Relaxed structures from a DFT study of an O vacancy in amorphous In-Ga-Zn oxide (In:Ga:Zn = 5:1:6)

They can include metastable forms and reference structures, such as a clean host or a free molecule. Learned potentials proposed many of the starting structures, and made any amorphous part.

A periodic cell (Ga6In30O89Zn36), relaxed in r2SCAN:
161
Lattice="12.7451 0 0 0 12.7451 0 0 0 12.7451" pbc="T T T"
O 5.925 8.696 0.025
Zn 1.43 9.523 0.03
O 6.816 4.419 0.197
O 10.529 6.223 0.238
O 1.191 11.457 0.237
O 8.907 12.458 0.164
Ga 2.994 5.088 0.257
O 4.794 11.027 0.402
O 3.75 3.409 0.548
O 9.408 8.929 0.628
O 4.183 6.402 0.668
Zn 8.652 3.976 0.796
Zn 11.365 9.264 0.856
O 1.209 1.615 0.955
O 1.369 5.605 1.034
Zn 2.998 11.606 1.02
Zn 12.521 2.91 1.217
Zn 12.549 12.581 1.227
Zn 8.954 10.814 1.328
O 10.991 11.151 1.296
In 5.814 2.963 1.46
O 2.668 9.434 1.579
In 9.323 1.165 1.717
In 9.172 7.007 1.661
O 7.14 6.967 1.815
Zn 3.413 7.599 1.924
In 5.652 9.71 1.94
O 11.373 1.321 2.113
In 2.753 2.141 2.232
O 7.801 2.537 2.178
O 9.214 4.927 2.358
O 12.221 8.793 2.586
O 7.651 9.977 2.608
O 4.75 1.772 2.81
O 2.911 12.54 2.759
O 12.267 3.896 2.925
O 2.902 4.149 3.063
O 0.353 11.467 3.088
In 1.179 5.364 3.213
O 4.888 8.175 3.233
In 1.34 9.432 3.186
O 9.054 12.316 3.152
O 5.899 4.615 3.329
O 2.158 7.279 3.418
In 4.945 12.454 3.402
Zn 6.251 6.7 3.518
In 11.007 11.405 3.46
O 9.734 7.476 3.582
Zn 10.685 5.072 3.651
In 7.91 3.897 3.794
O 1.296 1.73 3.93
Zn 7.374 11.426 3.915
Ga 1.5 12.611 3.931
In 11.734 2.115 4.117
O 12.146 6.29 4.101
Ga 11.39 8.104 4.062
Zn 8.448 8.859 4.151
Ga 4.276 4.391 4.287
O 9.586 2.443 4.413
O 10.349 9.799 4.626
O 6.841 0.415 4.688
O 11.139 0.164 4.925
Zn 8.93 0.689 4.881
In 3.564 7.95 4.974
O 2.321 9.709 4.971
O 9.306 4.95 5.141
O 7.308 7.406 5.08
O 4.386 5.94 5.379
O 3.934 2.992 5.508
O 1.652 4.909 5.474
O 7.632 10.202 5.525
O 4.226 12.523 5.65
In 1.746 2.821 5.742
O 1.278 12.277 5.701
O 7.022 3.248 5.77
O 12.29 8.36 5.763
In 5.579 1.596 5.856
O 12.424 2.668 6.046
In 0.234 6.369 6.048
Zn 9.094 3.292 6.152
Zn 8.658 6.434 6.153
Zn 12.224 12.44 6.404
Zn 6.679 8.573 6.481
O 4.738 8.909 6.527
O 2.019 7.438 6.615
Zn 4.741 10.844 6.648
In 10.646 9.46 6.696
O 8.67 0.3 6.808
Ga 2.717 12.564 6.783
Zn 6.189 4.548 6.926
In 1.317 9.492 6.852
Ga 7.989 11.331 6.944
In 3.075 5.659 7.116
O 9.795 7.614 7.2
O 12.313 10.612 7.318
O 2.175 1.465 7.468
O 11.973 5.401 7.545
Zn 11.756 3.472 7.636
O 2.87 10.924 7.648
O 6.325 11.358 7.703
O 7.686 5.419 7.768
O 5.072 1.515 7.851
O 9.803 2.929 7.856
O 9.382 10.608 7.949
O 4.665 4.583 8.018
O 11.924 0.403 8.189
In 9.917 0.864 8.331
O 2.002 4.228 8.332
O 6.667 8.374 8.484
Zn 4.676 8.46 8.518
In 3.542 2.767 8.554
In 10.848 6.579 8.713
O 3.541 6.959 8.933
Zn 0.781 1.305 8.953
Zn 8.608 3.999 8.985
Zn 12.395 11.427 9.146
O 0.996 9.044 9.167
Zn 6.063 1.531 9.425
O 12.19 2.887 9.477
In 7.408 6.698 9.473
Zn 2.525 10.513 9.646
Zn 9.607 9.869 9.746
In 6.433 10.775 9.662
O 9.407 5.561 9.845
O 1.354 12.126 9.838
Zn 4.256 5.32 9.877
O 4.528 9.974 9.863
O 7.563 2.728 10.02
O 10.564 8.13 10.057
In 1.936 7.378 10.185
O 4.752 2.942 10.317
In 0.988 4.148 10.255
O 9.775 0.815 10.367
O 1.986 2.198 10.397
O 0.159 6.191 10.398
O 11.225 10.748 10.536
O 6.416 12.711 10.53
Zn 12.249 9.033 10.561
O 5.932 5.712 10.661
O 8.055 10.262 10.764
O 2.672 5.284 11.137
Zn 6.354 3.797 11.151
In 11.122 2.384 11.263
Zn 9.76 6.85 11.384
O 2.633 8.963 11.367
In 8.011 1.142 11.541
O 7.89 7.235 11.484
In 1.402 0.434 11.712
Zn 3.629 2.276 11.708
Zn 4.432 9.5 11.827
Zn 10.57 12.081 11.79
O 12.034 0.646 12.007
O 12.396 3.863 12.175
Zn 7.806 9.045 12.198
O 3.427 0.454 12.302
Zn 5.308 12.695 12.253
O 12.631 8.368 12.383
In 12.516 6.075 12.529
O 6.262 1.598 12.646
O 9.461 2.516 12.588
In 6.192 6.507 12.741

A periodic cell (Ga6In30O89Zn36), relaxed in HSE06:
161
Lattice="12.7451 0 0 0 12.7451 0 0 0 12.7451" pbc="T T T"
In 6.186 6.495 0.004
O 5.921 8.688 0.042
Zn 1.433 9.526 0.03
O 8.931 12.464 0.147
O 6.792 4.401 0.208
O 10.549 6.258 0.224
O 1.191 11.464 0.242
Ga 3.001 5.081 0.272
O 4.791 11.023 0.411
O 3.754 3.401 0.568
O 9.403 8.925 0.618
O 4.186 6.395 0.683
Zn 8.633 3.96 0.796
Zn 11.361 9.252 0.881
O 1.223 1.62 0.968
O 1.372 5.598 1.048
Zn 2.996 11.621 1.024
Zn 12.528 2.905 1.232
Zn 12.534 12.569 1.228
Zn 8.97 10.811 1.32
O 10.989 11.139 1.346
In 5.82 2.93 1.456
In 9.18 7.001 1.647
O 2.649 9.429 1.587
In 9.331 1.155 1.708
O 7.159 6.946 1.796
Zn 3.412 7.603 1.932
In 5.654 9.727 1.943
O 11.366 1.322 2.124
In 2.755 2.148 2.245
O 7.812 2.529 2.182
O 9.218 4.924 2.342
O 12.252 8.76 2.587
O 7.649 9.989 2.589
O 4.746 1.76 2.794
O 2.91 12.542 2.771
O 12.274 3.889 2.944
O 2.891 4.144 3.087
O 0.351 11.459 3.107
In 1.181 5.365 3.224
O 4.886 8.192 3.226
In 1.342 9.433 3.193
O 9.055 12.339 3.16
O 5.905 4.623 3.355
O 2.168 7.266 3.431
In 4.934 12.448 3.409
Zn 6.251 6.71 3.492
In 11.004 11.429 3.477
Zn 10.686 5.066 3.642
O 9.746 7.491 3.552
In 7.912 3.896 3.782
O 1.299 1.733 3.935
Zn 7.374 11.435 3.91
Ga 1.492 12.617 3.926
In 11.73 2.118 4.129
O 12.152 6.277 4.113
Ga 11.4 8.095 4.055
Zn 8.455 8.871 4.13
Ga 4.276 4.4 4.296
O 9.592 2.453 4.428
O 10.367 9.803 4.609
O 6.835 0.425 4.707
O 11.163 0.175 4.927
Zn 8.906 0.711 4.884
In 3.563 7.946 4.975
O 2.303 9.683 4.978
O 9.284 4.954 5.117
O 7.298 7.428 5.051
O 4.361 5.944 5.391
O 3.937 2.99 5.503
O 1.648 4.904 5.505
O 7.644 10.218 5.517
In 1.75 2.819 5.731
O 1.297 12.296 5.698
O 4.234 12.529 5.663
O 7.016 3.25 5.763
O 12.282 8.348 5.76
In 5.578 1.604 5.854
O 12.436 2.683 6.048
Zn 9.075 3.311 6.15
In 0.237 6.372 6.05
Zn 8.62 6.436 6.112
Zn 12.247 12.443 6.405
Zn 6.675 8.587 6.465
O 4.732 8.915 6.517
O 2.01 7.435 6.627
In 10.658 9.468 6.665
Zn 4.747 10.849 6.656
O 8.704 0.289 6.824
Ga 2.725 12.573 6.783
Zn 6.182 4.544 6.928
In 1.324 9.484 6.857
Ga 8.008 11.329 6.944
In 3.061 5.661 7.127
O 9.767 7.634 7.126
O 12.326 10.602 7.298
O 2.192 1.476 7.471
Zn 11.774 3.502 7.643
O 11.972 5.441 7.562
O 2.868 10.932 7.646
O 6.349 11.331 7.711
O 5.093 1.546 7.843
O 9.811 2.948 7.846
O 7.682 5.406 7.767
O 9.393 10.573 7.92
O 4.654 4.594 8.018
O 11.933 0.404 8.189
In 9.946 0.9 8.32
O 2.021 4.234 8.371
In 3.556 2.779 8.543
O 6.658 8.31 8.459
Zn 4.684 8.456 8.512
In 10.741 6.59 8.63
O 3.527 6.967 8.942
Zn 0.79 1.312 8.962
Zn 8.598 3.984 8.988
Zn 12.408 11.418 9.132
O 1.001 9.054 9.171
Zn 6.053 1.527 9.439
O 12.19 2.906 9.49
In 7.374 6.667 9.479
Zn 2.526 10.52 9.644
Zn 9.598 9.858 9.723
In 6.425 10.797 9.671
O 9.386 5.564 9.824
Zn 4.236 5.328 9.881
O 4.543 9.973 9.866
O 1.351 12.129 9.851
O 7.553 2.73 10.035
O 10.563 8.108 10.011
In 1.938 7.398 10.187
O 9.778 0.845 10.349
O 4.734 2.908 10.316
In 0.997 4.152 10.28
O 1.952 2.194 10.431
O 0.227 6.193 10.461
O 11.214 10.74 10.507
O 6.429 12.711 10.538
Zn 12.228 9.012 10.556
O 5.916 5.698 10.672
O 8.035 10.221 10.735
Zn 6.323 3.782 11.16
O 2.695 5.242 11.162
In 11.139 2.392 11.276
Zn 9.761 6.84 11.361
O 2.637 8.965 11.367
In 8.024 1.151 11.539
O 7.881 7.201 11.479
In 1.399 0.428 11.722
Zn 3.587 2.289 11.716
Zn 10.569 12.105 11.727
Zn 4.436 9.496 11.834
O 12.035 0.65 12.008
O 12.388 3.865 12.192
Zn 7.798 9.014 12.184
O 3.424 0.449 12.287
Zn 5.304 12.7 12.257
O 12.626 8.386 12.382
In 12.531 6.081 12.547
O 9.469 2.512 12.583
O 6.288 1.581 12.655

A periodic cell (Ga6In30O89Zn36), relaxed in r2SCAN:
161
Lattice="12.7451 0 0 0 12.7451 0 0 0 12.7451" pbc="T T T"
O 6.198 1.606 0.007
O 6.802 4.532 0.155
Ga 2.988 5.166 0.17
O 9.007 12.543 0.188
O 10.563 6.379 0.286
O 1.161 11.545 0.285
O 9.332 8.991 0.443
O 3.779 3.521 0.526
O 4.15 6.535 0.514
O 4.82 11.004 0.519
O 1.305 1.772 0.825
Zn 8.599 4.03 0.845
Zn 11.314 9.246 0.76
O 1.402 5.709 1.006
Zn 12.504 2.89 1.125
Zn 3.013 11.633 1.084
Zn 12.418 12.516 1.134
Zn 8.972 10.866 1.228
In 5.79 3.125 1.443
O 10.983 11.092 1.365
O 2.576 9.474 1.494
In 9.117 7.089 1.613
O 7.08 7.145 1.717
Zn 3.304 7.642 1.817
In 9.396 1.288 1.877
In 5.74 9.579 1.89
O 11.512 1.259 2.084
In 2.667 2.311 2.225
O 7.722 2.588 2.154
O 9.108 5.031 2.383
O 12.225 8.748 2.476
O 7.707 10.057 2.502
O 12.279 3.894 2.843
O 2.976 12.658 2.803
O 4.647 2.124 2.871
O 2.872 4.281 3.016
O 4.809 8.082 3.112
In 1.31 9.473 3.149
In 1.117 5.409 3.204
O 0.39 11.459 3.172
O 9.062 12.366 3.215
O 5.919 4.64 3.333
Zn 6.208 6.647 3.4
O 2.05 7.344 3.351
Zn 10.676 4.939 3.529
In 11.015 11.446 3.471
O 9.696 7.55 3.562
O 5.326 10.999 3.557
In 4.853 0.299 3.737
In 7.926 3.743 3.909
Zn 7.331 11.464 3.88
Ga 1.521 12.672 3.937
O 1.327 1.796 3.959
O 9.686 2.375 3.963
Ga 11.42 8.105 3.971
In 11.831 2.134 4.098
O 12.033 6.262 4.089
Zn 8.472 9.054 4.05
Ga 4.263 4.367 4.23
O 6.789 0.477 4.65
O 10.381 9.814 4.596
O 7.282 7.509 4.84
O 11.196 0.197 4.946
Zn 9.129 0.778 4.907
In 3.484 7.794 4.875
O 2.448 9.755 4.906
O 9.341 4.875 5.13
Zn 4.336 10.509 5.196
O 4.299 5.918 5.325
O 1.527 4.929 5.426
Zn 8.96 6.713 5.373
O 7.65 10.228 5.521
O 3.875 3.139 5.6
O 12.433 8.417 5.596
O 1.397 12.339 5.724
O 4.298 12.443 5.827
In 1.758 2.858 5.886
O 7.131 3.203 5.854
O 12.451 2.573 6.098
In 0.134 6.369 6.062
Zn 6.601 8.554 6.285
O 4.685 8.944 6.296
Zn 12.322 12.488 6.409
In 6.217 0.488 6.616
O 1.987 7.413 6.567
In 10.798 9.414 6.641
O 8.647 0.251 6.745
Zn 5.511 3.509 6.743
Zn 8.615 4.046 6.738
O 9.897 7.566 6.832
In 1.352 9.45 6.849
Ga 2.779 12.439 6.927
Ga 8.196 11.15 6.99
In 3.063 5.639 7.074
O 12.378 10.633 7.246
O 2.282 1.375 7.6
Zn 11.702 3.484 7.607
O 11.887 5.411 7.561
O 2.748 10.801 7.769
O 5.318 1.766 7.908
O 9.754 2.992 7.897
O 6.647 11.575 7.879
O 9.542 10.468 7.978
O 4.615 4.562 8.086
O 11.845 0.345 8.191
O 1.935 4.186 8.222
O 8.315 5.448 8.248
In 9.891 0.961 8.292
O 6.585 8.39 8.252
Zn 4.579 8.829 8.316
In 10.337 6.337 8.503
In 3.456 2.755 8.751
O 3.56 7.143 8.846
Zn 0.721 1.262 8.972
O 0.829 9.024 9.121
Zn 12.289 11.34 9.131
In 7.11 6.764 9.336
O 12.245 2.839 9.421
Zn 8.818 3.877 9.481
Zn 6.027 1.45 9.66
Zn 2.404 10.564 9.707
Zn 4.168 5.486 9.794
Zn 9.408 9.769 9.815
O 4.732 10.104 9.835
In 6.734 10.696 9.801
O 10.345 7.962 9.874
O 1.21 12.155 9.874
In 1.942 7.503 10.115
O 7.513 2.732 10.206
In 0.931 4.22 10.2
O 9.717 0.941 10.344
O 10.194 4.949 10.25
O 1.999 2.259 10.423
O 4.748 2.792 10.412
Zn 12.042 8.822 10.41
O 0.277 6.276 10.452
O 11.052 10.672 10.511
O 5.832 5.747 10.628
O 6.53 12.641 10.689
O 2.694 5.266 11.053
In 11.06 2.609 11.202
Zn 6.227 3.857 11.156
O 2.629 9.205 11.227
Zn 9.768 6.544 11.306
O 7.936 7.158 11.257
Zn 10.566 12.234 11.595
In 1.365 0.495 11.726
In 8.018 1.234 11.714
Zn 4.479 9.651 11.747
Zn 3.565 2.251 11.828
Zn 7.904 9.056 11.826
O 11.994 0.78 11.956
O 12.429 3.941 12.158
O 3.423 0.372 12.259
O 12.603 8.442 12.269
Zn 5.319 12.667 12.336
In 12.532 6.141 12.516
O 6.045 8.784 12.545
In 6.178 6.609 12.643
O 9.501 2.595 12.686
Zn 1.364 9.625 12.679

A periodic cell (Ga6In30O89Zn36), relaxed in HSE06:
161
Lattice="12.7451 0 0 0 12.7451 0 0 0 12.7451" pbc="T T T"
O 6.219 1.611 0.009
O 6.785 4.519 0.162
Ga 2.987 5.152 0.181
O 9.009 12.554 0.19
O 10.585 6.413 0.275
O 1.168 11.554 0.287
O 3.782 3.512 0.545
O 4.146 6.518 0.523
O 9.331 8.991 0.463
O 4.819 11.016 0.51
O 1.318 1.781 0.83
Zn 8.584 4.019 0.845
Zn 11.312 9.237 0.779
O 1.396 5.695 1.012
Zn 12.516 2.895 1.137
Zn 3.017 11.659 1.082
Zn 12.407 12.515 1.129
Zn 8.975 10.872 1.237
In 5.794 3.109 1.448
O 10.982 11.09 1.389
O 2.577 9.468 1.497
In 9.136 7.071 1.613
O 7.113 7.095 1.693
Zn 3.315 7.64 1.824
In 9.398 1.288 1.886
In 5.715 9.616 1.896
O 11.504 1.264 2.086
In 2.672 2.31 2.231
O 7.728 2.589 2.165
O 9.133 5.021 2.368
O 12.247 8.743 2.484
O 7.683 10.072 2.497
O 4.647 2.093 2.846
O 2.976 12.651 2.822
O 12.295 3.89 2.861
O 2.86 4.267 3.032
O 4.818 8.098 3.106
In 1.32 9.472 3.141
In 1.123 5.41 3.209
O 0.388 11.448 3.183
O 9.059 12.376 3.225
O 5.909 4.641 3.333
Zn 6.222 6.657 3.376
O 2.064 7.335 3.357
Zn 10.689 4.931 3.533
O 9.713 7.561 3.545
In 11.016 11.451 3.476
O 5.315 11.017 3.558
In 4.841 0.303 3.759
In 7.933 3.754 3.905
Zn 7.324 11.471 3.892
Ga 1.512 12.669 3.934
O 1.326 1.79 3.954
O 9.693 2.379 3.966
Ga 11.434 8.102 3.967
Zn 8.47 9.06 4.032
In 11.831 2.133 4.098
O 12.05 6.262 4.09
Ga 4.259 4.382 4.231
O 10.394 9.817 4.588
O 6.756 0.469 4.689
O 7.297 7.514 4.818
O 11.208 0.201 4.933
Zn 9.142 0.786 4.918
In 3.481 7.787 4.879
O 2.435 9.737 4.903
O 9.345 4.883 5.114
Zn 4.318 10.5 5.187
O 4.276 5.918 5.336
O 1.53 4.931 5.444
Zn 8.974 6.721 5.358
O 7.657 10.236 5.519
O 3.865 3.134 5.58
O 12.431 8.405 5.596
O 1.394 12.349 5.72
O 7.128 3.265 5.832
O 4.277 12.427 5.838
In 1.76 2.858 5.857
O 12.462 2.596 6.084
In 0.137 6.369 6.06
Zn 6.598 8.541 6.267
O 4.681 8.938 6.284
Zn 12.319 12.476 6.402
In 6.176 0.43 6.639
O 1.979 7.412 6.578
In 10.802 9.404 6.622
Zn 5.498 3.489 6.73
Zn 8.617 4.063 6.729
O 8.674 0.249 6.757
O 9.908 7.565 6.824
In 1.346 9.445 6.839
Ga 2.757 12.439 6.932
Ga 8.216 11.157 6.979
In 3.047 5.633 7.081
O 12.376 10.62 7.231
O 2.285 1.383 7.596
Zn 11.717 3.503 7.609
O 11.879 5.434 7.552
O 2.718 10.803 7.769
O 5.326 1.757 7.898
O 9.76 3.002 7.885
O 9.552 10.445 7.946
O 6.675 11.565 7.885
O 4.591 4.547 8.078
O 11.837 0.355 8.173
O 8.315 5.454 8.249
O 6.579 8.313 8.221
In 9.899 0.988 8.29
O 1.934 4.197 8.254
Zn 4.612 8.8 8.326
In 10.328 6.344 8.493
In 3.445 2.758 8.749
O 3.541 7.133 8.858
Zn 0.716 1.27 8.974
O 0.813 9.033 9.126
Zn 12.268 11.354 9.111
In 7.109 6.741 9.348
O 12.24 2.85 9.437
Zn 8.833 3.883 9.473
Zn 6.04 1.477 9.658
Zn 2.337 10.559 9.694
Zn 4.153 5.478 9.798
Zn 9.412 9.76 9.782
O 4.788 10.08 9.836
In 6.756 10.721 9.82
O 10.347 7.963 9.862
O 1.184 12.167 9.881
In 1.931 7.526 10.097
O 7.522 2.746 10.218
In 0.939 4.215 10.219
O 10.19 4.984 10.232
O 9.722 0.965 10.335
O 1.988 2.248 10.423
O 4.736 2.785 10.401
Zn 12.026 8.838 10.428
O 0.322 6.274 10.483
O 11.039 10.684 10.494
O 5.822 5.744 10.631
O 6.543 12.659 10.687
O 2.705 5.201 11.074
In 11.078 2.589 11.221
Zn 6.215 3.851 11.161
O 2.628 9.215 11.206
Zn 9.77 6.562 11.3
O 7.923 7.15 11.258
Zn 10.554 12.243 11.58
In 1.367 0.493 11.731
In 8.028 1.245 11.716
Zn 4.487 9.652 11.735
Zn 3.546 2.271 11.825
Zn 7.879 9.026 11.875
O 12 0.771 11.96
O 12.421 3.941 12.161
O 3.42 0.385 12.255
O 12.608 8.458 12.274
Zn 5.316 12.687 12.326
In 12.542 6.142 12.521
O 6.021 8.767 12.585
O 9.508 2.591 12.685
In 6.166 6.594 12.651
Zn 1.38 9.63 12.675
